Relaxed crystal structures

HfRu (Fd-3m), relaxed in r2SCAN:
{"group": "Fd-3m", "origin": 1, "cell": {"a": 6.453}, "sites": [["Hf", "8a", 0, 0, 0], ["Ru", "8b", 0.5, 0.5, 0.5]]}

Ru3Rh7 (P-6m2), relaxed in r2SCAN:
{"group": "P-6m2", "cell": {"a": 2.693, "c": 21.759}, "sites": [["Ru", "1a", 0, 0, 0], ["Ru", "2h", "1/3", "2/3", 0.0966], ["Rh", "2g", 0, 0, 0.1965], ["Rh", "2i", "2/3", "1/3", 0.2989], ["Rh", "2h", "1/3", "2/3", 0.399], ["Rh", "1b", 0, 0, 0.5]]}

Sc5Ru (Cmmm), relaxed in r2SCAN:
{"group": "Cmmm", "cell": {"a": 4.573, "b": 11.423, "c": 4.916}, "sites": [["Sc", "2a", 0, 0, 0], ["Sc", "4i", 0, 0.3438, 0], ["Sc", "4j", 0, 0.144, 0.5], ["Ru", "2c", 0.5, 0, 0.5]]}

Y5Ru (C2/m), relaxed in r2SCAN:
{"group": "C2/m", "cell": {"a": 12.263, "b": 3.587, "c": 8.533, "beta": 112.01}, "sites": [["Y", "2a", 0, 0, 0], ["Y", "4i", 0.3347, 0, 0.214], ["Y", "4i", 0.3707, 0, 0.6243], ["Ru", "2c", 0, 0, 0.5]]}

TcRu2 (Cmcm), relaxed in r2SCAN:
{"group": "Cmcm", "cell": {"a": 8.161, "b": 4.712, "c": 4.276}, "sites": [["Tc", "4c", 0, 0.168, 0.25], ["Ru", "8g", 0.1675, 0.666, 0.25]]}
